Relaxed structures from a DFT study of Si substituting for Ni at the (101) twin boundary in MnP-type NiSi

They can include metastable forms and reference structures, such as a clean host or a free molecule. Learned potentials proposed many of the starting structures, and made any amorphous part.

A periodic cell (Ni111Si113), relaxed in r2SCAN with the first 40 atoms held:
224
Lattice="6.6893 7.5588 0 -6.6893 7.5588 0 0 0 26.6576" pbc="T T T"
Si -4.18 5.128 0.208
Si 2.509 5.129 0.208
Si -0.836 4.463 0.3
Ni -2.244 6.385 0.345
Ni 0.572 6.385 0.345
Ni 4.445 6.385 0.345
Si -0.836 12.023 0.3
Ni 0.572 13.943 0.345
Ni -2.636 4.137 1.7
Ni 0.964 4.137 1.699
Ni -2.636 11.696 1.7
Ni 0.964 11.696 1.699
Si 0.841 1.821 1.822
Ni -4.182 7.773 1.778
Ni 2.507 7.773 1.778
Si -2.514 9.378 1.822
Si 0.841 9.38 1.822
Si 4.175 9.378 1.822
Ni -0.835 7.816 1.908
Ni 5.854 7.816 1.908
Ni -0.835 4.036 24.75
Ni -0.835 11.595 24.75
Si -2.514 5.599 24.836
Si 0.841 5.6 24.835
Si 4.175 5.599 24.836
Si 0.841 13.159 24.835
Ni 2.507 3.994 24.88
Ni 2.507 11.553 24.88
Ni -5.725 7.917 24.958
Ni -2.636 7.916 24.958
Ni 0.964 7.916 24.958
Ni 4.053 7.916 24.958
Ni -2.244 2.605 26.313
Ni 0.572 2.605 26.313
Ni -2.244 10.165 26.313
Ni 0.572 10.164 26.313
Si -0.836 8.243 26.357
Si 5.853 8.243 26.357
Si -4.18 8.908 26.449
Si 2.509 8.908 26.449
Si -2.503 6.304 2.584
Si 0.833 6.302 2.583
Si 4.18 6.303 2.583
Si 0.831 13.862 2.583
Si -0.834 4.368 3.194
Si -0.839 11.927 3.189
Si 2.508 4.404 3.316
Si 2.509 11.964 3.308
Si -4.18 8.859 3.824
Si 2.506 8.862 3.825
Si -0.838 1.303 3.881
Si -0.836 8.861 3.882
Ni -2.505 2.867 4.019
Ni 0.832 2.865 4.022
Ni -2.506 10.423 4.023
Ni 0.83 10.427 4.018
Ni -4.18 6.607 4.128
Ni -0.834 6.572 4.141
Ni 2.506 6.609 4.134
Ni -0.841 14.131 4.135
Ni -5.846 8.209 5.445
Ni 0.841 8.213 5.449
Ni 4.171 8.212 5.446
Ni -0.831 4.369 5.505
Ni 2.508 4.368 5.546
Ni -2.511 8.211 5.452
Ni -0.839 11.921 5.495
Ni 2.511 11.92 5.531
Si -2.506 5.947 5.683
Si 0.837 5.955 5.698
Si 4.184 5.952 5.689
Si 0.833 13.498 5.669
Si -2.503 2.857 6.286
Si 0.838 2.853 6.285
Si -2.507 10.415 6.291
Si 0.83 10.415 6.285
Si -4.179 8.492 7.017
Si -0.832 8.478 7.021
Si 2.509 8.488 7.021
Si 5.847 8.484 7.002
Si -4.181 5.397 7.63
Si -0.859 12.937 7.643
Si -0.812 5.396 7.655
Si 2.504 5.404 7.654
Ni -0.824 3.136 7.848
Ni -5.866 6.975 7.764
Ni -2.509 6.98 7.798
Ni 0.842 6.981 7.817
Ni 4.182 6.976 7.814
Ni 2.506 3.135 7.865
Ni -0.84 10.685 7.86
Ni 2.507 10.689 7.858
Ni -2.498 4.773 9.165
Ni 0.891 4.763 9.248
Ni 4.12 4.778 9.213
Ni 0.838 12.299 9.169
Ni -4.193 8.493 9.28
Ni -0.836 8.484 9.286
Ni 2.518 8.49 9.28
Ni 5.863 8.471 9.265
Si -2.513 10.048 9.437
Si 4.195 10.043 9.411
Si 0.828 2.497 9.462
Si 0.838 10.036 9.456
Si -5.84 6.938 9.988
Si -2.564 6.988 10.071
Si 0.852 6.964 10.083
Si 4.229 6.974 10.098
Si -4.165 5.047 10.718
Si -0.846 5.095 10.727
Si -0.849 12.606 10.715
Si 2.501 5.053 11.008
Ni -2.477 3.546 11.394
Ni -2.491 11.12 11.414
Si -0.874 1.921 11.456
Ni 0.77 3.527 11.519
Si -4.16 9.553 11.485
Si -0.829 9.554 11.484
Si 2.526 9.575 11.472
Ni 0.844 11.147 11.46
Ni -4.305 7.223 11.615
Ni 6.022 7.2 11.613
Ni -0.863 7.264 11.565
Ni 2.535 7.289 11.558
Ni -3.953 4.923 12.966
Ni -1.13 4.985 12.993
Si 4.231 6.86 12.982
Si 0.838 7.193 13.037
Ni -0.993 12.482 12.969
Si -2.54 6.854 13.056
Si 0.866 13.821 13.12
Si 1.085 4.709 13.442
Si 0.847 2.205 13.477
Si 0.842 10.337 13.522
Si -2.485 3.066 13.593
Si -2.482 10.621 13.581
Ni -3.887 8.731 13.673
Ni -0.949 8.716 13.679
Ni 2.639 8.726 13.659
Ni 5.582 8.707 13.665
Ni 2.33 3.448 15
Ni -0.624 3.453 14.982
Ni -0.771 10.993 15.049
Ni 2.463 10.991 15.043
Si -4.166 5.747 15.139
Ni -5.849 7.352 15.107
Si -0.848 13.303 15.126
Si -0.832 5.767 15.215
Ni -2.499 7.327 15.243
Ni 4.121 7.258 15.182
Ni 0.845 7.37 15.245
Si 2.474 5.726 15.29
Si -0.854 1.238 15.889
Si -4.18 8.817 15.921
Si -0.837 8.849 15.94
Si 2.524 8.853 15.928
Si -2.456 3.2 16.526
Si -2.541 10.765 16.537
Si 0.848 10.733 16.62
Si 0.831 3.137 16.684
Si 0.839 13.811 17.15
Si -2.509 6.266 17.224
Si 0.834 6.26 17.235
Si 4.194 6.256 17.229
Ni -0.834 12.254 17.349
Ni -0.84 4.689 17.377
Ni 2.51 4.68 17.398
Ni 4.195 8.533 17.45
Ni 2.521 12.259 17.351
Ni 0.819 0.942 17.459
Ni 0.842 8.54 17.492
Ni -2.511 8.552 17.473
Ni -2.492 3.199 18.834
Ni -4.193 6.909 18.784
Ni -0.838 6.909 18.807
Ni 2.518 6.911 18.808
Ni 5.862 6.903 18.788
Ni -2.52 10.757 18.84
Ni 0.828 3.198 18.895
Ni 0.84 10.755 18.863
Si -0.837 1.6 19.033
Si -4.19 9.17 19.017
Si -0.843 9.176 19.026
Si 2.526 9.18 19.008
Si -0.833 12.253 19.624
Si 2.511 12.262 19.619
Si -0.843 4.709 19.653
Si 2.514 4.708 19.66
Si -5.856 6.626 20.366
Si -2.516 6.636 20.364
Si 0.837 6.637 20.372
Si 4.195 6.631 20.368
Si 0.836 2.162 20.992
Si -2.507 9.728 20.97
Si 0.838 9.721 20.976
Si 4.184 9.733 20.965
Ni -4.181 8.139 21.12
Ni 2.517 8.145 21.117
Ni -2.522 4.434 21.204
Ni 0.838 4.431 21.215
Ni -0.837 8.144 21.158
Ni 5.854 8.139 21.163
Ni -2.501 11.988 21.206
Ni 0.845 11.985 21.201
Ni -0.841 2.794 22.521
Ni -4.178 10.389 22.528
Ni -0.836 10.351 22.52
Ni 2.509 10.386 22.526
Ni -5.858 6.644 22.632
Ni -2.509 6.644 22.633
Ni 0.831 6.644 22.636
Ni 4.19 6.641 22.635
Si -4.184 5.079 22.832
Si -0.842 5.083 22.777
Si 2.512 5.082 22.832
Si -0.831 12.637 22.776
Si -4.181 8.183 23.346
Si 2.51 8.181 23.344
Si -0.838 8.145 23.465
Si 5.852 8.147 23.469
Si 0.832 2.524 24.073
Si -2.504 10.082 24.075
Si 0.832 10.08 24.073
Si 4.182 10.082 24.076

A slab (Ni111Si113), relaxed in r2SCAN with the first 40 atoms held:
224
Lattice="6.6893 7.5588 0 -6.6893 7.5588 0 0 0 38.27" pbc="T T F"
Ni -0.835 4.032 16.086
Ni -0.835 11.591 16.086
Ni 2.51 3.987 16.232
Si -2.513 5.596 16.167
Si 0.843 5.596 16.166
Si 4.176 5.596 16.167
Ni 2.51 11.546 16.232
Si 0.843 13.155 16.166
Ni -5.717 7.916 16.297
Ni -2.641 7.917 16.297
Ni 0.972 7.916 16.297
Ni 4.048 7.916 16.297
Ni -2.233 2.606 17.647
Ni 0.563 2.605 17.648
Ni -2.233 10.165 17.647
Ni 0.563 10.163 17.648
Si -0.835 8.24 17.679
Si 5.854 8.24 17.679
Si -4.179 8.942 17.774
Si 2.51 8.942 17.774
Si -4.178 5.164 18.203
Si 2.511 5.164 18.203
Si -0.835 4.461 18.295
Ni -2.232 6.383 18.331
Ni 0.562 6.382 18.329
Ni 4.457 6.383 18.331
Si -0.835 12.02 18.295
Ni 0.562 13.941 18.329
Ni -2.638 4.144 19.686
Ni 0.971 4.143 19.681
Ni -2.638 11.704 19.686
Ni 0.971 11.702 19.681
Si 0.845 1.825 19.814
Ni -4.18 7.777 19.752
Ni 2.509 7.777 19.752
Si -2.514 9.383 19.81
Si 0.845 9.383 19.814
Si 4.175 9.383 19.81
Ni -0.833 7.823 19.89
Ni 5.856 7.823 19.89
Si -0.833 11.126 6.401
Ni -0.837 3.456 6.481
Ni 2.421 3.487 6.503
Si -4.094 5.687 6.508
Si -0.841 5.702 6.524
Si 2.429 5.7 6.513
Ni -2.513 7.289 6.536
Ni 0.831 7.289 6.535
Ni 2.599 11.035 6.502
Si -0.83 13.459 6.501
Ni -5.731 7.263 6.552
Ni 4.076 7.267 6.553
Si -0.832 1.229 7.063
Si -0.839 8.785 7.092
Si -4.158 8.862 7.067
Si 2.486 8.852 7.074
Si -2.463 3.127 7.905
Si 0.792 3.128 7.903
Si -2.61 10.735 7.925
Si 0.941 10.731 7.925
Si 4.148 6.243 8.53
Si -2.477 6.287 8.531
Si 0.804 6.287 8.53
Si 0.876 13.801 8.53
Ni -0.833 12.267 8.675
Ni 0.838 0.947 8.774
Ni -4.126 4.72 8.758
Ni -0.836 4.709 8.763
Ni 2.458 4.724 8.757
Ni 4.184 8.505 8.776
Ni -2.483 8.568 8.779
Ni 0.81 8.566 8.779
Ni -4.156 6.921 10.144
Ni 2.484 6.921 10.144
Ni 5.854 6.891 10.119
Ni -2.489 3.196 10.187
Ni 0.819 3.198 10.186
Ni -0.836 6.938 10.155
Ni -2.525 10.782 10.192
Ni 0.853 10.781 10.191
Si -0.835 1.588 10.315
Si -4.191 9.178 10.3
Si -0.837 9.199 10.339
Si 2.519 9.177 10.299
Si -4.158 4.724 10.991
Si -0.834 4.721 10.996
Si 2.491 4.725 10.991
Si -0.834 12.267 10.956
Si -5.852 6.639 11.689
Si -2.499 6.637 11.714
Si 0.828 6.637 11.714
Si 4.182 6.641 11.688
Si 0.829 2.17 12.287
Si -2.511 9.733 12.293
Si 0.843 9.733 12.292
Si 4.192 9.726 12.288
Ni -4.181 8.155 12.445
Ni 2.512 8.154 12.444
Ni 5.857 8.139 12.486
Ni -0.834 8.161 12.491
Ni -2.51 11.99 12.536
Ni 0.844 11.99 12.536
Ni -2.506 4.428 12.559
Ni 0.839 4.429 12.559
Ni -0.836 10.346 13.85
Ni -0.836 2.788 13.852
Ni -4.184 10.384 13.855
Ni 2.512 10.383 13.855
Ni -5.86 6.64 13.966
Ni -2.506 6.644 13.979
Ni 0.833 6.644 13.98
Ni 4.189 6.64 13.965
Si -0.836 5.08 14.118
Si -0.835 12.633 14.107
Si -4.183 5.074 14.171
Si 2.513 5.075 14.171
Si -4.181 8.18 14.673
Si 2.512 8.179 14.672
Si -0.835 8.146 14.802
Si 5.854 8.143 14.796
Si 0.833 2.521 15.406
Si -2.508 10.081 15.405
Si 0.836 10.082 15.406
Si 4.184 10.079 15.406
Si -2.505 6.311 20.572
Si 0.833 6.307 20.57
Si 4.184 6.311 20.572
Si 0.834 13.866 20.57
Si -0.834 4.372 21.179
Si -0.834 11.931 21.179
Si 2.508 4.408 21.303
Si 2.508 11.967 21.303
Si -4.18 8.862 21.81
Si 2.51 8.862 21.81
Si -0.835 1.305 21.868
Si -0.836 8.864 21.868
Ni -2.504 2.869 22.01
Ni 0.832 2.87 22.005
Ni -2.504 10.427 22.01
Ni 0.832 10.429 22.005
Ni -4.183 6.612 22.124
Ni -0.834 6.576 22.129
Ni 2.506 6.612 22.124
Ni -0.834 14.136 22.129
Ni -5.846 8.217 23.444
Ni -2.513 8.216 23.439
Ni 0.844 8.217 23.444
Ni 4.177 8.216 23.439
Ni -0.829 4.376 23.49
Ni 2.505 4.377 23.532
Ni -0.828 11.935 23.49
Ni 2.505 11.935 23.532
Si -2.505 5.95 23.669
Si 4.184 5.949 23.669
Si 0.837 5.965 23.692
Si 0.837 13.524 23.692
Si -2.506 2.86 24.276
Si 0.834 2.86 24.274
Si -2.506 10.419 24.276
Si 0.835 10.419 24.274
Si -0.828 0.938 25.006
Si -4.186 8.502 25.011
Si -0.828 8.496 25.006
Si 2.504 8.502 25.011
Si -4.188 5.412 25.646
Si -0.83 5.404 25.633
Si 2.501 5.412 25.646
Si -0.829 12.963 25.633
Ni -0.837 3.149 25.839
Ni 2.509 3.153 25.844
Ni -5.855 6.987 25.839
Ni -2.508 6.993 25.759
Ni 0.834 6.987 25.839
Ni 4.182 6.993 25.758
Ni -0.837 10.708 25.839
Ni 2.509 10.712 25.844
Ni -2.505 4.739 27.178
Ni 4.184 4.739 27.178
Ni 0.836 4.793 27.215
Ni 0.837 12.352 27.215
Ni -4.193 8.471 27.278
Ni -0.82 8.471 27.277
Ni 2.496 8.471 27.277
Ni 5.869 8.471 27.277
Si 0.837 2.506 27.407
Si -2.508 10.055 27.445
Si 0.837 10.065 27.406
Si 4.182 10.055 27.445
Si -2.506 6.923 27.982
Si 4.183 6.922 27.982
Si -5.853 6.979 28.2
Si 0.837 6.979 28.2
Si -4.161 5.037 28.79
Si -0.853 5.037 28.792
Si 2.528 5.036 28.79
Si -0.852 12.595 28.791
Si -0.847 1.98 29.343
Si -4.172 9.538 29.35
Si -0.846 9.54 29.345
Si 2.519 9.538 29.349
Ni 0.836 3.503 29.449
Ni 0.838 11.062 29.449
Ni -2.509 3.541 29.618
Ni -2.509 11.1 29.619
Ni -3.93 7.23 29.694
Ni -1.085 7.231 29.695
Ni 2.76 7.229 29.694
Ni 5.604 7.23 29.694
Ni -0.413 5.068 30.997
Ni 2.09 5.069 30.995
Si -2.507 5.744 30.986
Si 4.183 5.744 30.987
Ni -0.413 12.627 30.996
Ni 2.089 12.628 30.995
Si -5.852 7.016 31.052
Si 0.837 7.016 31.052
Si -2.505 8.933 31.167
Si 4.185 8.927 31.167
Ni -0.339 1.401 31.419
Ni -4.669 8.953 31.429
Ni -0.34 8.958 31.421
Ni 2.021 8.954 31.427
Si 0.844 3.297 31.796
Si 0.842 10.856 31.796

A slab (Ni111Si113), relaxed in r2SCAN with the first 40 atoms held:
224
Lattice="6.6893 7.5588 0 -6.6893 7.5588 0 0 0 38.27" pbc="T T F"
Ni -0.835 4.032 16.086
Ni -0.835 11.591 16.086
Ni 2.51 3.987 16.232
Si -2.513 5.596 16.167
Si 0.843 5.596 16.166
Si 4.176 5.596 16.167
Ni 2.51 11.546 16.232
Si 0.843 13.155 16.166
Ni -5.717 7.916 16.297
Ni -2.641 7.917 16.297
Ni 0.972 7.916 16.297
Ni 4.048 7.916 16.297
Ni -2.233 2.606 17.647
Ni 0.563 2.605 17.648
Ni -2.233 10.165 17.647
Ni 0.563 10.163 17.648
Si -0.835 8.24 17.679
Si 5.854 8.24 17.679
Si -4.179 8.942 17.774
Si 2.51 8.942 17.774
Si -4.178 5.164 18.203
Si 2.511 5.164 18.203
Si -0.835 4.461 18.295
Ni -2.232 6.383 18.331
Ni 0.562 6.382 18.329
Ni 4.457 6.383 18.331
Si -0.835 12.02 18.295
Ni 0.562 13.941 18.329
Ni -2.638 4.144 19.686
Ni 0.971 4.143 19.681
Ni -2.638 11.704 19.686
Ni 0.971 11.702 19.681
Si 0.845 1.825 19.814
Ni -4.18 7.777 19.752
Ni 2.509 7.777 19.752
Si -2.514 9.383 19.81
Si 0.845 9.383 19.814
Si 4.175 9.383 19.81
Ni -0.833 7.823 19.89
Ni 5.856 7.823 19.89
Si 4.177 9.522 5.529
Ni -0.987 3.411 6.47
Ni 2.532 3.55 6.489
Si -4.129 5.648 6.532
Si -0.888 5.646 6.527
Ni 4.181 7.395 6.49
Ni 2.659 10.971 6.475
Ni -0.861 11.111 6.486
Si 2.452 5.801 6.553
Ni -5.694 7.275 6.571
Ni -2.508 7.254 6.559
Ni 0.677 7.275 6.57
Si -0.779 13.361 6.556
Si -4.104 8.902 7.039
Si -0.913 8.904 7.034
Si -0.753 1.193 7.123
Si 2.424 8.751 7.123
Si 0.813 3.187 7.827
Si 0.857 10.749 7.827
Si -2.507 10.747 7.892
Si -2.506 3.142 8.027
Si -2.506 6.26 8.549
Si 0.793 6.261 8.549
Si 4.183 6.271 8.491
Si 0.879 13.82 8.551
Ni 2.496 4.744 8.732
Ni -0.822 12.302 8.735
Ni -0.843 4.682 8.764
Ni -5.798 8.549 8.765
Ni -2.503 8.542 8.784
Ni 4.185 8.522 8.814
Ni 0.775 8.551 8.762
Ni 2.519 12.242 8.763
Ni -4.17 6.913 10.149
Ni 2.5 6.92 10.136
Ni 5.862 6.917 10.143
Ni -2.509 3.188 10.239
Ni 0.848 3.204 10.152
Ni -0.845 6.91 10.155
Ni -2.508 10.782 10.178
Ni 0.823 10.764 10.151
Si -0.809 1.609 10.313
Si -4.166 9.183 10.311
Si -0.851 9.177 10.326
Si 2.479 9.174 10.298
Si -0.824 4.705 11.004
Si 2.507 4.723 10.972
Si -0.832 12.276 10.979
Si 2.501 12.271 11
Si -5.854 6.632 11.706
Si -2.505 6.628 11.716
Si 0.834 6.631 11.705
Si 4.183 6.643 11.693
Si 0.842 2.178 12.274
Si -2.506 9.737 12.287
Si 0.83 9.738 12.274
Si 4.184 9.712 12.31
Ni -4.179 8.153 12.445
Ni 2.498 8.152 12.442
Ni -0.834 8.152 12.487
Ni 5.866 8.15 12.485
Ni -2.513 11.995 12.543
Ni -2.511 4.419 12.558
Ni 0.854 4.429 12.554
Ni 0.836 11.988 12.554
Ni -0.828 2.785 13.849
Ni -0.837 10.348 13.849
Ni -4.18 10.384 13.855
Ni 2.502 10.381 13.854
Ni -5.857 6.644 13.978
Ni -2.503 6.642 13.979
Ni 0.83 6.645 13.978
Ni 4.184 6.644 13.967
Si -0.833 5.075 14.112
Si -0.839 12.639 14.113
Si -4.182 5.072 14.173
Si 2.511 5.077 14.174
Si -4.18 8.182 14.674
Si 2.509 8.181 14.672
Si -0.835 8.146 14.798
Si 5.855 8.145 14.797
Si 0.836 2.522 15.408
Si -2.506 10.081 15.405
Si 0.832 10.081 15.406
Si 4.183 10.081 15.402
Si -2.507 6.311 20.571
Si 0.831 6.307 20.57
Si 4.185 6.311 20.574
Si 0.835 13.866 20.568
Si -0.836 4.374 21.178
Si -0.833 11.93 21.178
Si 2.507 4.408 21.304
Si 2.509 11.966 21.303
Si -4.181 8.864 21.809
Si 2.509 8.861 21.811
Si -0.834 1.304 21.864
Si -0.838 8.867 21.865
Ni -2.503 2.868 22.008
Ni 0.828 2.872 22.003
Ni -2.505 10.43 22.011
Ni 0.833 10.429 22.005
Ni -4.184 6.612 22.124
Ni -0.838 6.578 22.129
Ni 2.503 6.612 22.125
Ni -0.828 14.133 22.127
Ni -5.848 8.217 23.438
Ni -2.512 8.22 23.439
Ni 0.832 8.22 23.439
Ni 4.187 8.211 23.432
Ni -0.836 4.377 23.492
Ni 2.499 4.382 23.534
Ni -0.824 11.933 23.49
Ni 2.509 11.931 23.534
Si 4.186 5.943 23.659
Si -2.51 5.955 23.673
Si 0.829 5.968 23.694
Si 0.841 13.522 23.695
Si -2.501 2.85 24.272
Si 0.826 2.861 24.271
Si -2.509 10.425 24.277
Si 0.837 10.419 24.278
Si -0.821 0.934 25.016
Si -4.19 8.513 24.997
Si -0.836 8.498 25.014
Si 2.504 8.5 24.983
Si -0.841 5.408 25.632
Si -0.821 12.962 25.636
Si -4.183 5.399 25.652
Si 2.488 5.418 25.656
Ni 4.186 6.991 25.737
Ni -0.842 3.149 25.845
Ni 2.495 3.161 25.834
Ni -5.844 6.983 25.837
Ni -2.521 6.999 25.766
Ni 0.817 6.989 25.835
Ni -0.836 10.709 25.842
Ni 2.527 10.701 25.847
Ni 4.174 4.741 27.17
Ni -2.499 4.753 27.199
Ni 0.808 4.789 27.236
Ni 2.512 8.475 27.224
Ni 0.852 12.341 27.23
Ni -0.795 0.917 27.296
Ni -4.203 8.483 27.257
Ni -0.84 8.478 27.293
Si 0.822 2.523 27.419
Si -2.509 10.065 27.438
Si 0.821 10.058 27.402
Si 4.237 10.063 27.465
Si 4.183 6.929 27.945
Si -2.53 6.935 27.992
Si -5.827 6.975 28.189
Si 0.801 6.997 28.181
Si -4.158 5.04 28.831
Si -0.856 5.053 28.832
Si 2.517 5.064 28.781
Si -0.865 12.588 28.774
Si 2.566 9.569 29.217
Si -4.18 9.548 29.286
Si -0.855 9.537 29.412
Si -0.819 1.935 29.531
Ni 0.819 3.5 29.511
Ni 0.84 11.057 29.463
Ni 5.659 7.25 29.61
Ni 2.678 7.292 29.569
Ni -2.533 11.084 29.593
Ni -2.48 3.559 29.663
Ni -3.932 7.24 29.73
Ni -1.12 7.238 29.712
Ni -0.379 5.144 31.035
Ni 2.145 5.214 30.963
Si -2.527 5.702 30.987
Si -5.862 6.964 31.035
Si 0.859 7.121 31.039
Ni 2.038 12.574 31.034
Ni -0.517 12.698 30.967
Si 4.143 8.581 31.142
Si 4.175 6.124 31.227
Si -2.686 8.939 31.17
Ni 1.922 9.183 31.229
Ni -4.954 9.016 31.275
Ni -0.491 8.896 31.527
Si 0.987 3.474 31.811
Si 0.51 10.879 31.782

A slab (Ni111Si113), relaxed in r2SCAN with the first 40 atoms held:
224
Lattice="6.6893 7.5588 0 -6.6893 7.5588 0 0 0 38.27" pbc="T T F"
Ni -0.835 4.032 16.086
Ni -0.835 11.591 16.086
Ni 2.51 3.987 16.232
Si -2.513 5.596 16.167
Si 0.843 5.596 16.166
Si 4.176 5.596 16.167
Ni 2.51 11.546 16.232
Si 0.843 13.155 16.166
Ni -5.717 7.916 16.297
Ni -2.641 7.917 16.297
Ni 0.972 7.916 16.297
Ni 4.048 7.916 16.297
Ni -2.233 2.606 17.647
Ni 0.563 2.605 17.648
Ni -2.233 10.165 17.647
Ni 0.563 10.163 17.648
Si -0.835 8.24 17.679
Si 5.854 8.24 17.679
Si -4.179 8.942 17.774
Si 2.51 8.942 17.774
Si -4.178 5.164 18.203
Si 2.511 5.164 18.203
Si -0.835 4.461 18.295
Ni -2.232 6.383 18.331
Ni 0.562 6.382 18.329
Ni 4.457 6.383 18.331
Si -0.835 12.02 18.295
Ni 0.562 13.941 18.329
Ni -2.638 4.144 19.686
Ni 0.971 4.143 19.681
Ni -2.638 11.704 19.686
Ni 0.971 11.702 19.681
Si 0.845 1.825 19.814
Ni -4.18 7.777 19.752
Ni 2.509 7.777 19.752
Si -2.514 9.383 19.81
Si 0.845 9.383 19.814
Si 4.175 9.383 19.81
Ni -0.833 7.823 19.89
Ni 5.856 7.823 19.89
Ni -0.836 3.483 6.494
Ni 2.509 3.48 6.497
Si -4.181 5.721 6.549
Si 2.511 5.721 6.549
Ni -5.85 7.279 6.549
Ni -2.512 7.28 6.549
Ni 0.842 7.28 6.549
Ni 4.18 7.279 6.549
Ni -0.836 11.04 6.494
Ni 2.509 11.039 6.497
Si -0.836 5.726 6.551
Si -0.835 13.282 6.551
Si -0.835 1.274 7.085
Si -4.182 8.832 7.095
Si -0.836 8.831 7.087
Si 2.51 8.832 7.095
Si -2.506 3.148 7.881
Si 0.835 3.147 7.88
Si -2.506 10.706 7.881
Si 0.835 10.705 7.88
Si -2.507 6.268 8.539
Si 0.837 6.268 8.539
Si 4.184 6.268 8.539
Si 0.836 13.826 8.539
Ni -0.835 4.717 8.749
Ni 2.51 4.717 8.748
Ni -0.835 12.274 8.749
Ni 2.509 12.275 8.748
Ni 0.831 0.974 8.789
Ni -2.503 8.533 8.789
Ni 0.832 8.533 8.789
Ni 4.188 8.533 8.789
Ni -2.508 3.211 10.178
Ni 0.835 3.211 10.178
Ni -4.18 6.922 10.15
Ni -0.835 6.919 10.156
Ni 2.51 6.922 10.15
Ni 5.854 6.919 10.156
Ni -2.508 10.769 10.178
Ni 0.836 10.769 10.178
Si -0.837 1.619 10.32
Si -4.182 9.183 10.304
Si -0.837 9.178 10.32
Si 2.509 9.183 10.304
Si -0.834 4.714 10.988
Si 2.511 4.719 10.984
Si -0.834 12.272 10.988
Si 2.511 12.278 10.983
Si -5.854 6.637 11.705
Si -2.505 6.638 11.705
Si 0.835 6.638 11.704
Si 4.184 6.638 11.705
Si 0.837 2.176 12.283
Si -2.505 9.734 12.283
Si 0.837 9.735 12.283
Si 4.184 9.734 12.283
Ni -4.18 8.157 12.446
Ni 2.51 8.157 12.446
Ni -0.834 8.156 12.488
Ni 5.856 8.156 12.488
Ni -2.512 4.431 12.551
Ni 0.845 4.431 12.551
Ni -2.512 11.989 12.551
Ni 0.845 11.99 12.551
Ni -0.836 2.787 13.849
Ni -0.836 10.346 13.849
Ni -4.18 10.383 13.854
Ni 2.509 10.383 13.854
Ni -5.858 6.643 13.975
Ni -2.504 6.643 13.975
Ni 0.832 6.643 13.975
Ni 4.186 6.643 13.975
Si -0.836 5.077 14.112
Si -0.836 12.636 14.112
Si -4.18 5.074 14.173
Si 2.509 5.074 14.173
Si -4.18 8.181 14.674
Si 2.51 8.181 14.674
Si -0.835 8.145 14.798
Si 5.854 8.145 14.798
Si 0.834 2.522 15.405
Si -2.506 10.081 15.405
Si 0.834 10.081 15.405
Si 4.183 10.08 15.405
Si -2.505 6.31 20.57
Si 0.833 6.307 20.57
Si 4.186 6.311 20.572
Si 0.833 13.866 20.568
Si -0.835 4.372 21.177
Si -0.832 11.93 21.177
Si 2.508 4.408 21.303
Si 2.508 11.967 21.3
Si -4.181 8.865 21.81
Si 2.51 8.861 21.812
Si -0.834 1.305 21.869
Si -0.836 8.864 21.867
Ni -2.505 2.867 22.008
Ni 0.83 2.871 22.009
Ni -2.502 10.429 22.009
Ni 0.833 10.427 22.008
Ni -4.183 6.614 22.119
Ni -0.836 6.577 22.126
Ni 2.507 6.613 22.123
Ni -0.831 14.134 22.128
Ni -5.844 8.221 23.449
Ni -2.515 8.217 23.436
Ni 0.839 8.215 23.446
Ni 4.181 8.212 23.439
Ni -0.836 4.372 23.487
Ni 2.507 4.376 23.531
Ni -0.822 11.93 23.49
Ni 2.503 11.928 23.527
Si 4.189 5.947 23.67
Si -2.511 5.951 23.666
Si 0.832 5.961 23.685
Si 0.843 13.525 23.687
Si -2.513 2.852 24.272
Si 0.835 2.868 24.281
Si -2.499 10.417 24.273
Si 0.833 10.411 24.279
Si -0.827 0.934 25.014
Si -4.182 8.507 25.016
Si -0.837 8.488 25.016
Si 2.507 8.484 25.012
Si -4.189 5.395 25.635
Si -0.844 5.402 25.623
Si 2.507 5.418 25.639
Si -0.814 12.957 25.62
Ni -0.85 3.145 25.839
Ni 2.528 3.155 25.842
Ni -5.842 6.987 25.84
Ni -2.522 6.988 25.763
Ni 0.825 6.982 25.838
Ni 4.199 6.986 25.766
Ni -0.84 10.7 25.846
Ni 2.506 10.693 25.848
Ni -2.52 4.732 27.187
Ni 0.829 4.805 27.183
Ni -2.487 12.3 27.166
Ni 0.842 12.337 27.21
Ni -0.812 0.922 27.297
Ni -4.189 8.493 27.295
Ni -0.857 8.469 27.293
Ni 2.522 8.451 27.276
Si 0.844 2.512 27.368
Si 0.831 10.027 27.394
Si 4.177 10.049 27.447
Si -2.51 10.07 27.487
Si -2.533 6.922 27.985
Si 4.215 6.927 28.004
Si -5.817 6.977 28.182
Si 0.806 6.989 28.181
Si 2.542 5.046 28.723
Si -4.172 5.033 28.781
Si -0.86 5.053 28.757
Si -0.844 12.572 28.759
Si -0.832 2.019 29.378
Ni 0.847 3.551 29.354
Si -4.209 9.545 29.439
Si -0.851 9.523 29.426
Si 2.505 9.501 29.361
Ni 0.838 11.03 29.408
Ni -2.514 3.561 29.614
Ni 2.685 7.205 29.625
Ni -2.516 11.109 29.635
Ni -3.919 7.225 29.736
Ni -1.111 7.204 29.699
Ni 5.719 7.229 29.679
Ni 2.116 5.079 30.926
Si 4.193 5.793 30.918
Ni -0.417 5.011 30.963
Si -2.497 5.728 31.032
Si -5.795 6.757 30.998
Si 0.824 6.975 31.015
Ni 2.142 12.436 30.999
Ni -0.449 12.516 30.966
Si -2.614 8.932 31.225
Si 4.082 9.702 31.416
Ni -0.431 8.801 31.523
Ni 2.036 8.889 31.455
Si -0.46 1.099 31.639
Si 0.952 3.231 31.593
Ni -4.828 8.752 31.556
Si 0.713 10.695 31.722
